Relaxed structures: RbAuF6

In RbAuF6, every Rb atom was replaced by Na or K. Each began in the structure of RbAuF6, and the atoms and the lattice relaxed within its symmetry.

RbAuF6 (R-3), relaxed in PBEsol (our DFT code):
{"group": "R-3", "cell": {"a": 7.75, "c": 7.605}, "sites": [["Au", "3b", 0, 0, 0.5], ["F", "18f", 0.0649, 0.8429, 0.6502], ["Rb", "3a", 0, 0, 0]]}

RbAuF6 (R-3), relaxed in BEEF-vdW (VASP):
{"group": "R-3", "cell": {"a": 7.894, "c": 7.838}, "sites": [["Au", "3b", 0, 0, 0.5], ["F", "18f", 0.0605, 0.8383, 0.6481], ["Rb", "3a", 0, 0, 0]]}

RbAuF6 (R-3), relaxed in r2SCAN+D3(BJ)-ATM (our DFT code):
{"group": "R-3", "cell": {"a": 7.572, "c": 7.506}, "sites": [["Au", "3b", 0, 0, 0.5], ["F", "18f", 0.0545, 0.8302, 0.6515], ["Rb", "3a", 0, 0, 0]]}

RbAuF6 (R-3), relaxed in vdW-DF-C09 (SIESTA):
{"group": "R-3", "cell": {"a": 7.534, "c": 7.4}, "sites": [["Au", "3b", 0, 0, 0.5], ["F", "18f", 0.049, 0.822, 0.6573], ["Rb", "3a", 0, 0, 0]]}

NaAuF6 (R-3), unstable to distortion according to a learned potential, relaxed in PBEsol (our DFT code):
{"group": "R-3", "cell": {"a": 7.555, "c": 6.696}, "sites": [["Au", "3b", 0, 0, 0.5], ["F", "18f", 0.0647, 0.842, 0.6773], ["Na", "3a", 0, 0, 0]]}

NaAuF6 (R-3), unstable to distortion according to a learned potential, relaxed in BEEF-vdW (VASP):
{"group": "R-3", "cell": {"a": 7.667, "c": 6.854}, "sites": [["Au", "3b", 0, 0, 0.5], ["F", "18f", 0.0669, 0.842, 0.6764], ["Na", "3a", 0, 0, 0]]}

NaAuF6 (R-3), unstable to distortion according to a learned potential, relaxed in r2SCAN+D3(BJ)-ATM (our DFT code):
{"group": "R-3", "cell": {"a": 7.235, "c": 6.754}, "sites": [["Au", "3b", 0, 0, 0.5], ["F", "18f", 0.0616, 0.8308, 0.6754], ["Na", "3a", 0, 0, 0]]}

NaAuF6 (R-3), unstable to distortion according to a learned potential, relaxed in vdW-DF-C09 (SIESTA):
{"group": "R-3", "cell": {"a": 7.176, "c": 6.772}, "sites": [["Au", "3b", 0, 0, 0.5], ["F", "18f", 0.0575, 0.8231, 0.68], ["Na", "3a", 0, 0, 0]]}

KAuF6 (R-3), relaxed in PBEsol (our DFT code):
{"group": "R-3", "cell": {"a": 7.602, "c": 7.319}, "sites": [["Au", "3b", 0, 0, 0.5], ["F", "18f", 0.066, 0.8408, 0.6577], ["K", "3a", 0, 0, 0]]}

KAuF6 (R-3), relaxed in BEEF-vdW (VASP):
{"group": "R-3", "cell": {"a": 7.743, "c": 7.52}, "sites": [["Au", "3b", 0, 0, 0.5], ["F", "18f", 0.0672, 0.8405, 0.6561], ["K", "3a", 0, 0, 0]]}

KAuF6 (R-3), relaxed in r2SCAN+D3(BJ)-ATM (our DFT code):
{"group": "R-3", "cell": {"a": 7.411, "c": 7.22}, "sites": [["Au", "3b", 0, 0, 0.5], ["F", "18f", 0.059, 0.8303, 0.6595], ["K", "3a", 0, 0, 0]]}

KAuF6 (R-3), relaxed in vdW-DF-C09 (SIESTA):
{"group": "R-3", "cell": {"a": 7.397, "c": 7.157}, "sites": [["Au", "3b", 0, 0, 0.5], ["F", "18f", 0.0543, 0.8236, 0.6652], ["K", "3a", 0, 0, 0]]}

KAuF6 (R-3), held on the lattice of RbAuF6, relaxed in r2SCAN (our DFT code):
{"group": "R-3", "cell": {"a": 7.624, "c": 7.557}, "sites": [["Au", "3b", 0, 0, 0.5], ["F", "18f", 0.0673, 0.8419, 0.6523], ["K", "3a", 0, 0, 0]]}

KAuF6 (R-3), held on the lattice of RbAuF6, relaxed in PBEsol (our DFT code):
{"group": "R-3", "cell": {"a": 7.75, "c": 7.603}, "sites": [["Au", "3b", 0, 0, 0.5], ["F", "18f", 0.07, 0.8476, 0.6517], ["K", "3a", 0, 0, 0]]}

KAuF6 (R-3), held on the lattice of RbAuF6, relaxed in BEEF-vdW (VASP):
{"group": "R-3", "cell": {"a": 7.892, "c": 7.838}, "sites": [["Au", "3b", 0, 0, 0.5], ["F", "18f", 0.0745, 0.8499, 0.6499], ["K", "3a", 0, 0, 0]]}

KAuF6 (R-3), held on the lattice of RbAuF6, relaxed in r2SCAN+D3(BJ)-ATM (our DFT code):
{"group": "R-3", "cell": {"a": 7.572, "c": 7.507}, "sites": [["Au", "3b", 0, 0, 0.5], ["F", "18f", 0.0639, 0.838, 0.6533], ["K", "3a", 0, 0, 0]]}

KAuF6 (R-3), held on the lattice of RbAuF6, relaxed in vdW-DF-C09 (SIESTA):
{"group": "R-3", "cell": {"a": 7.537, "c": 7.402}, "sites": [["Au", "3b", 0, 0, 0.5], ["F", "18f", 0.0571, 0.8293, 0.6599], ["K", "3a", 0, 0, 0]]}
